Relaxed structures from a DFT study of an O vacancy holding one H in amorphous Ga-Zn oxide (Ga:Zn = 5:1)

They can include metastable forms and reference structures, such as a clean host or a free molecule. Learned potentials proposed many of the starting structures, and made any amorphous part.

A periodic cell (Ga60HO101Zn12, charge +1), relaxed in r2SCAN:
174
Lattice="12.803 0 0 0 12.803 0 0 0 12.803" pbc="T T T"
O 7.688 9.283 0.082
Ga 2.595 9.851 0.232
Zn 11.911 10.627 0.187
Ga 9.573 3.126 0.311
Ga 4.01 7.182 0.407
O 10.185 1.431 0.53
O 5.306 0.192 0.627
O 7.664 6.295 0.621
O 9.089 11.783 0.692
O 11.006 4.286 0.764
Ga 1.974 2.458 0.912
O 12.731 7.319 0.922
O 10.499 9.293 0.894
Ga 7.147 12.482 1.01
O 5.565 4.194 1.054
Ga 5.754 2.081 1.181
Ga 7.07 7.921 1.186
O 1.127 10.302 1.315
O 12.137 12.283 1.34
O 4.042 10.364 1.354
O 8.382 3.596 1.639
Zn 1.192 5.826 1.582
Ga 3.815 12.271 1.569
Ga 7.115 4.963 1.739
O 5.293 7.906 1.678
Ga 8.777 10.143 1.705
O 3.149 6.163 1.827
Ga 10.333 12.649 1.831
Ga 11.45 8.064 1.983
Ga 1.237 12.211 1.955
O 7.274 1.299 2.058
O 4.224 2.267 2.18
Zn 3.876 4.248 2.239
O 1.351 1.268 2.294
O 1.879 3.753 2.251
O 7.067 11.181 2.312
Ga 10.909 5.022 2.485
O 8.131 8.608 2.592
O 10.257 6.778 2.717
Ga 4.538 9.205 2.81
O 12.628 5.447 2.913
O 9.945 11.049 2.931
Ga 8.656 2.319 3.003
Ga 1.239 9.516 3.047
O 10.011 0.979 3.263
O 7.393 5.767 3.319
O 2.798 8.591 3.313
O 4.592 12.607 3.277
O 12.47 8.683 3.412
O 10.211 3.74 3.554
Ga 3.415 6.679 3.634
Ga 1.314 2.541 3.658
O 1.29 11.303 3.671
Ga 6.139 11.677 3.846
Ga 4.334 1.512 3.866
O 4.427 5.052 3.927
Ga 8.967 7.522 3.851
O 4.927 7.668 4.272
O 5.189 10.142 4.299
O 2.867 2.347 4.644
Ga 0.302 5.31 4.646
Ga 6.306 6.442 4.585
Ga 11.104 0.773 4.715
O 1.954 6.168 4.72
Ga 9.769 10.568 4.656
O 0.158 0.888 4.782
O 8.237 2.619 4.792
O 5.45 2.519 4.948
O 10.122 8.768 4.924
O 0.416 3.514 4.968
O 6.573 0.053 5.18
Ga 1.356 12.326 5.18
Ga 9.778 3.545 5.323
O 7.816 7.362 5.255
Zn 11.942 8.076 5.252
O 8.061 10.646 5.357
Ga 4.711 4.15 5.522
O 10.782 11.909 5.545
O 2.99 0.076 5.765
O 11.959 6.168 5.767
Ga 4.575 9.051 5.761
Ga 6.963 1.814 5.883
O 10.884 2.14 5.922
O 5.769 5.552 6.118
O 0.901 8.526 6.147
Ga 2.067 7.079 6.303
Zn 7.846 8.939 6.279
Ga 3 1.982 6.509
Ga 12.625 2.56 6.497
O 9.611 4.832 6.546
O 3.78 7.56 6.601
O 3.339 10.267 6.573
Ga 7.355 11.859 6.631
O 0.644 11.407 6.693
O 3.543 3.78 6.909
O 5.983 8.671 7.042
O 8.102 0.679 7.101
Ga 1.644 9.885 7.139
Ga 11.686 11.845 7.137
Ga 3.957 12.081 7.13
O 1.316 1.692 7.243
O 6.612 3.062 7.308
Ga 11.23 5.44 7.41
O 5.649 11.406 7.369
Ga 5.445 6.797 7.494
O 4.338 1.205 7.585
O 12.293 3.898 7.738
Zn 8.021 4.462 7.728
O 1.667 6.178 7.826
O 7.911 10.522 8.005
O 11.98 0.547 8.201
O 7.134 6.144 8.217
Zn 3.112 4.948 8.395
O 11.865 7.04 8.387
Ga 5.453 2.329 8.542
Ga 6.137 9.997 8.549
O 10.94 10.889 8.516
O 9.42 8.262 8.572
Ga 1.183 0.382 8.689
O 2.822 11.999 8.69
Ga 8.412 1.251 8.823
O 9.027 2.953 8.784
Ga 0.775 7.371 8.871
O 1.312 9.206 8.855
O 4.396 6.341 8.966
Ga 9.377 10.061 9.008
O 10.102 5.394 9.075
Ga 7.891 7.397 9.235
Zn 0.338 3.327 9.367
O 6.646 1.207 9.486
Ga 10.521 7.085 9.714
O 6.537 8.527 9.657
O 0.4 11.907 9.836
Ga 11.332 12.364 9.75
O 9.482 0.178 9.884
O 1.431 1.715 9.935
O 4.521 3.15 9.938
O 2.035 4.263 9.946
Ga 10.022 3.82 10.022
O 5.399 10.731 10.144
Ga 3.814 11.589 10.216
Ga 1.1 10.327 10.34
Ga 2.873 2.591 10.567
Ga 5.141 6.526 10.607
O 1.096 6.978 10.643
O 11.711 3.503 10.702
O 8.743 7.073 10.821
O 9.19 10.275 10.811
O 4.238 0.469 10.982
O 6.258 5.117 10.989
Ga 6.145 0.854 11.199
Ga 2.065 5.54 11.276
O 11.165 7.647 11.301
O 2.647 10.727 11.346
Zn 6.323 9.407 11.432
Ga 9.177 12.011 11.544
O 9.005 3.865 11.561
O 11.153 12.146 11.614
Zn 8.005 5.525 11.681
O 0.145 9.625 11.692
O 3.821 5.622 11.844
H 4.024 0.452 11.935
Ga 5.108 3.94 11.856
O 5.232 7.822 11.88
O 7.386 12.536 11.915
Ga 0.072 7.802 11.987
Zn 9.504 8.634 11.959
O 6.144 2.397 12.181
O 3.249 2.818 12.368
Ga 12.372 3.866 12.389
Zn 11.956 0.852 12.617
O 0.951 5.014 12.601
O 0.412 2.253 12.699
O 2.495 8.089 12.744

A periodic cell (Ga60HO101Zn12, charge +1), relaxed in HSE06:
174
Lattice="12.803 0 0 0 12.803 0 0 0 12.803" pbc="T T T"
O 7.689 9.27 0.081
Ga 2.588 9.861 0.24
Zn 11.904 10.634 0.183
Ga 9.568 3.13 0.316
Ga 4.012 7.191 0.406
O 10.177 1.436 0.534
O 5.296 0.181 0.648
O 7.647 6.284 0.627
O 9.088 11.783 0.69
O 11.002 4.284 0.768
Ga 1.956 2.461 0.902
O 12.718 7.316 0.902
O 10.504 9.296 0.898
O 5.556 4.181 1.044
Ga 7.142 12.478 1.012
Ga 5.749 2.061 1.182
Ga 7.077 7.915 1.191
O 1.126 10.309 1.323
O 12.131 12.286 1.339
O 4.029 10.367 1.367
O 8.373 3.58 1.639
Zn 1.194 5.837 1.571
Ga 3.81 12.268 1.596
Ga 7.103 4.945 1.734
O 5.297 7.926 1.665
Ga 8.781 10.145 1.699
O 3.154 6.177 1.83
Ga 10.329 12.651 1.83
Ga 11.46 8.068 1.977
Ga 1.232 12.219 1.964
O 7.274 1.292 2.053
O 4.239 2.262 2.193
O 1.895 3.75 2.241
Zn 3.882 4.248 2.238
O 1.329 1.282 2.287
O 7.07 11.184 2.316
Ga 10.914 5.026 2.486
O 8.146 8.607 2.583
O 10.271 6.785 2.719
Ga 4.532 9.201 2.81
O 12.634 5.439 2.907
O 9.933 11.058 2.931
Ga 8.653 2.311 3.002
Ga 1.246 9.528 3.049
O 10.023 0.986 3.258
O 7.352 5.727 3.316
O 2.799 8.6 3.324
O 4.594 12.606 3.298
O 12.486 8.676 3.401
Ga 1.34 2.55 3.648
O 10.201 3.754 3.55
Ga 3.416 6.675 3.638
O 1.279 11.311 3.676
Ga 6.136 11.673 3.848
Ga 4.349 1.514 3.873
O 4.388 5.038 3.942
Ga 9.005 7.562 3.853
O 4.929 7.66 4.263
O 5.194 10.132 4.298
O 2.871 2.318 4.649
Ga 0.309 5.312 4.639
Ga 6.317 6.449 4.581
Ga 11.107 0.779 4.715
O 1.946 6.188 4.722
Ga 9.773 10.585 4.657
O 0.155 0.886 4.795
O 8.246 2.606 4.79
O 10.142 8.788 4.91
O 5.455 2.517 4.959
O 0.435 3.516 4.953
O 6.592 0.046 5.176
O 7.833 7.365 5.226
Zn 11.959 8.075 5.245
Ga 1.349 12.327 5.188
Ga 9.779 3.545 5.314
O 8.079 10.646 5.378
Ga 4.719 4.149 5.527
O 10.785 11.918 5.548
O 2.977 0.062 5.787
O 11.963 6.163 5.758
Ga 4.572 9.054 5.763
Ga 6.971 1.81 5.883
O 10.898 2.154 5.908
O 5.769 5.561 6.109
O 0.904 8.53 6.164
Ga 2.072 7.091 6.303
Zn 7.824 8.937 6.261
Ga 3.001 1.973 6.513
Ga 12.641 2.566 6.478
O 9.621 4.821 6.546
O 3.788 7.56 6.59
O 3.339 10.26 6.591
Ga 7.354 11.859 6.637
O 0.634 11.396 6.69
O 3.55 3.771 6.907
O 5.983 8.671 7.037
O 8.097 0.679 7.105
Ga 1.641 9.889 7.149
Ga 11.686 11.848 7.139
Ga 3.952 12.077 7.144
O 1.315 1.691 7.246
O 6.614 3.055 7.309
Ga 11.238 5.434 7.403
O 5.646 11.403 7.364
Ga 5.451 6.797 7.49
O 4.34 1.201 7.582
O 12.31 3.9 7.721
Zn 8.025 4.462 7.726
O 1.676 6.202 7.829
O 7.903 10.54 8.019
O 11.982 0.54 8.207
O 7.138 6.151 8.21
Zn 3.102 4.951 8.383
O 11.867 7.037 8.38
Ga 5.452 2.323 8.537
Ga 6.138 10.004 8.549
O 10.926 10.899 8.51
O 9.416 8.27 8.577
Ga 1.178 0.385 8.697
O 2.824 12.01 8.706
Ga 8.418 1.256 8.82
O 9.025 2.957 8.8
Ga 0.77 7.378 8.872
O 1.307 9.21 8.863
O 4.406 6.33 8.956
Ga 9.369 10.068 9.007
O 10.118 5.393 9.07
Ga 7.889 7.401 9.231
Zn 0.331 3.328 9.364
O 6.655 1.216 9.479
O 6.55 8.539 9.644
Ga 10.517 7.088 9.696
Ga 11.325 12.359 9.747
O 0.394 11.901 9.829
O 9.479 0.183 9.885
O 1.434 1.719 9.932
O 4.519 3.121 9.944
O 2.035 4.266 9.945
Ga 10.019 3.83 10.029
O 5.379 10.711 10.137
Ga 3.812 11.589 10.229
Ga 1.099 10.332 10.346
Ga 2.865 2.599 10.57
Ga 5.116 6.492 10.61
O 1.084 6.979 10.644
O 11.708 3.517 10.702
O 8.74 7.061 10.809
O 9.192 10.285 10.808
O 4.272 0.439 11.014
O 6.239 5.097 10.997
Ga 6.163 0.861 11.184
Ga 2.052 5.542 11.274
O 11.156 7.668 11.274
Zn 6.309 9.382 11.425
O 2.64 10.732 11.353
Ga 9.174 12.014 11.542
O 9.012 3.876 11.569
O 11.147 12.156 11.608
Zn 7.987 5.527 11.68
O 0.148 9.629 11.696
O 3.803 5.619 11.841
Ga 5.099 3.921 11.868
O 5.23 7.797 11.866
Zn 9.496 8.638 11.948
O 7.388 12.544 11.922
H 4.108 0.403 11.975
Ga 0.051 7.809 11.974
O 6.134 2.381 12.188
O 3.239 2.817 12.368
Ga 12.362 3.871 12.388
Zn 11.943 0.858 12.627
O 0.944 5.012 12.596
O 0.401 2.261 12.694
O 2.507 8.103 12.748

A periodic cell (Ga60HO101Zn12, charge +1), relaxed in r2SCAN:
174
Lattice="12.803 0 0 0 12.803 0 0 0 12.803" pbc="T T T"
O 7.643 9.316 0.101
Ga 2.603 9.82 0.194
Zn 11.913 10.594 0.151
Ga 9.588 3.137 0.301
Ga 3.993 7.116 0.408
O 5.316 0.27 0.5
O 10.127 1.425 0.523
O 10.984 4.346 0.747
O 7.699 6.343 0.672
O 9.071 11.787 0.683
O 12.693 7.238 0.899
O 10.491 9.282 0.882
Ga 1.68 2.459 0.987
Ga 7.13 12.564 0.996
Ga 5.85 2.336 1.214
Ga 7.047 7.956 1.212
O 5.703 4.242 1.323
O 1.152 10.274 1.306
O 4.057 10.371 1.3
O 12.121 12.235 1.31
Ga 3.831 12.312 1.454
Zn 1.178 5.812 1.605
O 8.466 3.647 1.673
O 5.271 7.871 1.693
Ga 8.726 10.169 1.706
O 3.137 6.12 1.839
Ga 10.332 12.607 1.835
Ga 7.235 5.036 1.86
Ga 1.255 12.173 1.931
O 7.288 1.382 2.021
Ga 11.439 8.04 1.966
O 4.216 2.264 2.096
O 1.214 1.226 2.323
O 1.829 3.704 2.328
Zn 3.857 4.229 2.258
O 7.049 11.245 2.291
Ga 10.893 5.026 2.496
O 8.103 8.639 2.617
O 10.239 6.777 2.713
Ga 4.519 9.22 2.773
O 12.613 5.432 2.929
O 9.911 11.037 2.934
Ga 8.717 2.326 2.999
Ga 1.247 9.486 3.031
O 4.598 12.629 3.189
O 10.044 0.966 3.251
O 2.812 8.568 3.3
O 7.54 5.872 3.421
O 12.484 8.643 3.384
O 10.253 3.715 3.576
Ga 3.431 6.662 3.65
Ga 1.271 2.455 3.735
O 1.298 11.271 3.656
Ga 4.345 1.532 3.789
Ga 6.095 11.687 3.823
O 4.417 5.039 3.945
Ga 8.931 7.507 3.863
O 4.949 7.658 4.286
O 5.165 10.143 4.274
O 2.877 2.296 4.626
Ga 6.348 6.481 4.649
Ga 11.123 0.75 4.713
Ga 0.304 5.268 4.653
O 1.947 6.143 4.714
Ga 9.761 10.536 4.66
O 0.176 0.855 4.792
O 8.258 2.586 4.789
O 5.464 2.507 4.902
O 10.145 8.745 4.898
O 0.413 3.483 5.026
O 6.554 0.023 5.182
Zn 11.951 8.04 5.23
Ga 1.356 12.268 5.179
Ga 9.795 3.513 5.341
O 7.82 7.427 5.33
O 8.089 10.634 5.43
Ga 4.721 4.127 5.52
O 10.796 11.882 5.52
Ga 4.56 9.024 5.743
O 2.979 0.036 5.767
O 11.968 6.134 5.779
Ga 6.961 1.788 5.861
O 10.886 2.101 5.936
O 5.79 5.519 6.122
O 0.899 8.463 6.158
Ga 2.057 7.008 6.323
Zn 7.861 8.952 6.399
Ga 3.002 1.948 6.494
O 9.615 4.81 6.547
O 3.319 10.225 6.548
Ga 12.608 2.538 6.557
O 3.771 7.515 6.578
O 0.629 11.344 6.684
Ga 7.312 11.837 6.654
O 3.543 3.748 6.892
O 5.932 8.666 7.083
Ga 1.637 9.824 7.147
Ga 11.674 11.799 7.119
Ga 3.921 12.036 7.136
O 8.033 0.658 7.152
O 1.318 1.666 7.24
O 6.6 3.041 7.279
Ga 11.23 5.423 7.42
O 5.615 11.385 7.399
Ga 5.417 6.774 7.475
O 4.318 1.173 7.596
Zn 8.002 4.459 7.702
O 12.266 3.869 7.793
O 1.702 6.096 7.854
O 7.838 10.455 8.058
O 11.973 0.508 8.172
O 7.15 6.167 8.163
O 11.902 7.001 8.401
Ga 5.489 2.251 8.522
Zn 3.156 4.856 8.453
O 10.889 10.872 8.495
O 9.415 8.267 8.569
Ga 6.06 9.956 8.583
Ga 1.153 0.319 8.654
O 2.769 11.926 8.667
O 9.007 2.958 8.781
Ga 8.369 1.258 8.872
Ga 0.819 7.288 8.908
O 1.34 9.13 8.87
O 4.398 6.335 8.975
Ga 9.342 10.06 9.032
O 10.043 5.439 9.062
Ga 7.922 7.355 9.241
Zn 0.389 3.302 9.403
O 6.645 1.272 9.603
Ga 10.558 7.107 9.711
O 6.451 8.393 9.718
Ga 11.312 12.332 9.73
O 4.52 3.227 9.842
O 0.362 11.834 9.795
O 9.48 0.176 9.874
O 1.399 1.632 9.921
Ga 9.999 3.854 9.997
O 2.106 4.113 9.999
O 5.362 10.716 10.172
Ga 3.805 11.71 10.239
Ga 1.141 10.301 10.32
Ga 3.003 2.247 10.486
Ga 5.302 6.843 10.47
O 4.148 0.637 10.736
O 11.704 3.612 10.664
O 1.137 6.849 10.674
O 8.789 7.136 10.842
O 9.125 10.29 10.826
O 6.397 5.381 10.859
Ga 5.941 0.865 11.313
Ga 2.142 5.411 11.291
O 11.235 7.687 11.272
O 2.676 10.72 11.327
Ga 5.231 4.119 11.419
Zn 6.264 9.499 11.505
Ga 9.136 12.044 11.54
O 8.99 3.885 11.559
O 11.126 12.103 11.592
O 0.225 9.601 11.708
Zn 8.107 5.595 11.758
O 3.904 5.5 11.876
O 5.124 7.914 11.911
O 7.39 12.675 11.916
Ga 0.155 7.775 11.991
Zn 9.544 8.667 11.964
O 5.915 2.563 12.146
O 3.014 2.473 12.419
Ga 12.326 3.941 12.353
Zn 11.871 0.807 12.592
H 3.706 1.861 12.718
O 0.222 2.27 12.703
O 1.054 4.876 12.655
O 2.457 8.037 12.771

A periodic cell (Ga60HO101Zn12, charge +1), relaxed in HSE06:
174
Lattice="12.803 0 0 0 12.803 0 0 0 12.803" pbc="T T T"
O 7.638 9.31 0.099
Zn 11.904 10.6 0.145
Ga 2.599 9.828 0.198
Ga 9.591 3.143 0.312
Ga 3.994 7.123 0.41
O 5.319 0.271 0.506
O 10.123 1.432 0.532
O 7.68 6.338 0.675
O 9.071 11.79 0.68
O 10.992 4.338 0.756
O 12.681 7.241 0.883
O 10.493 9.284 0.883
Ga 1.679 2.44 0.988
Ga 7.13 12.573 0.998
Ga 5.853 2.341 1.22
Ga 7.049 7.956 1.215
O 1.157 10.282 1.313
O 4.051 10.379 1.302
O 12.116 12.236 1.308
O 5.717 4.23 1.362
Ga 3.837 12.318 1.461
Zn 1.179 5.822 1.591
O 8.474 3.646 1.685
O 5.271 7.892 1.684
Ga 8.725 10.175 1.7
O 3.143 6.128 1.842
Ga 10.329 12.607 1.835
Ga 7.245 5.033 1.872
Ga 1.253 12.174 1.939
O 7.293 1.389 2.013
Ga 11.441 8.042 1.961
O 4.221 2.255 2.096
O 1.197 1.226 2.327
O 1.841 3.69 2.317
Zn 3.861 4.227 2.264
O 7.054 11.257 2.292
Ga 10.904 5.026 2.501
O 8.113 8.642 2.606
O 10.25 6.777 2.714
Ga 4.51 9.224 2.768
O 12.624 5.427 2.926
O 9.899 11.046 2.933
Ga 8.723 2.321 3.002
Ga 1.251 9.493 3.03
O 10.057 0.97 3.249
O 4.604 12.633 3.196
O 2.813 8.575 3.305
O 7.538 5.888 3.419
O 12.495 8.638 3.372
O 10.252 3.726 3.582
Ga 1.289 2.459 3.728
Ga 3.434 6.66 3.653
O 1.291 11.273 3.66
Ga 4.356 1.535 3.789
Ga 6.092 11.685 3.822
Ga 8.94 7.519 3.855
O 4.39 5.031 3.959
O 4.951 7.653 4.281
O 5.169 10.136 4.268
O 2.881 2.271 4.629
Ga 0.316 5.27 4.649
Ga 11.13 0.751 4.714
O 1.945 6.16 4.716
Ga 6.358 6.495 4.653
Ga 9.766 10.543 4.658
O 0.177 0.853 4.795
O 8.269 2.574 4.791
O 5.469 2.506 4.905
O 10.154 8.754 4.878
O 0.43 3.485 5.014
O 6.568 0.016 5.179
Zn 11.956 8.035 5.221
Ga 1.35 12.268 5.183
Ga 9.801 3.508 5.34
O 7.831 7.437 5.319
Ga 4.728 4.124 5.524
O 8.11 10.64 5.452
O 10.802 11.885 5.52
Ga 4.559 9.025 5.741
O 2.97 0.023 5.78
O 11.973 6.127 5.773
Ga 6.966 1.784 5.86
O 10.905 2.107 5.928
O 5.792 5.525 6.114
O 0.899 8.466 6.17
Ga 2.062 7.021 6.322
Zn 7.851 8.957 6.392
Ga 3.002 1.937 6.496
Ga 12.625 2.546 6.542
O 9.628 4.792 6.555
O 3.778 7.514 6.567
O 3.318 10.216 6.559
O 0.622 11.336 6.681
Ga 7.308 11.837 6.66
O 3.55 3.736 6.889
O 5.929 8.666 7.08
Ga 11.674 11.797 7.12
Ga 3.916 12.028 7.141
O 8.016 0.657 7.165
O 1.317 1.658 7.237
Ga 1.634 9.826 7.153
O 6.601 3.031 7.28
Ga 11.241 5.415 7.417
O 5.61 11.378 7.394
Ga 5.421 6.774 7.47
O 4.319 1.165 7.593
Zn 8.008 4.455 7.708
O 12.285 3.869 7.783
O 1.708 6.119 7.854
O 7.828 10.455 8.068
O 11.973 0.497 8.177
O 7.152 6.169 8.161
Zn 3.142 4.856 8.442
O 11.904 6.997 8.397
Ga 5.487 2.24 8.518
O 10.874 10.879 8.49
O 9.408 8.272 8.578
Ga 6.056 9.954 8.58
Ga 1.146 0.316 8.656
O 2.769 11.929 8.673
O 8.999 2.96 8.807
Ga 8.363 1.262 8.88
Ga 0.815 7.294 8.909
O 1.336 9.134 8.873
O 4.404 6.327 8.963
Ga 9.334 10.065 9.033
O 10.062 5.433 9.065
Ga 7.917 7.356 9.24
Zn 0.386 3.3 9.408
O 6.642 1.283 9.613
Ga 10.553 7.109 9.696
O 6.443 8.384 9.71
Ga 11.304 12.327 9.726
O 4.51 3.205 9.839
O 0.355 11.825 9.787
O 9.475 0.177 9.873
O 1.406 1.63 9.911
Ga 9.999 3.858 10.01
O 2.103 4.116 9.995
O 5.346 10.698 10.163
Ga 3.803 11.704 10.242
Ga 1.139 10.302 10.325
Ga 3.004 2.227 10.492
Ga 5.299 6.835 10.459
O 4.155 0.625 10.741
O 11.702 3.607 10.672
O 1.133 6.856 10.675
O 8.787 7.127 10.834
O 9.124 10.299 10.823
O 6.385 5.373 10.852
O 11.227 7.711 11.246
Ga 5.941 0.877 11.321
Ga 2.134 5.41 11.286
O 2.671 10.723 11.329
Ga 5.211 4.116 11.394
Zn 6.249 9.479 11.503
Ga 9.132 12.05 11.538
O 9.001 3.897 11.574
O 11.12 12.114 11.585
O 0.23 9.602 11.715
Zn 8.089 5.598 11.758
O 3.895 5.489 11.87
O 5.123 7.893 11.903
O 7.393 12.693 11.923
Ga 0.133 7.779 11.979
Zn 9.536 8.672 11.956
O 5.887 2.573 12.152
O 3.003 2.449 12.419
Ga 12.328 3.936 12.359
Zn 11.861 0.812 12.605
O 1.042 4.887 12.645
H 3.714 1.87 12.725
O 0.224 2.27 12.705
O 2.47 8.048 12.78
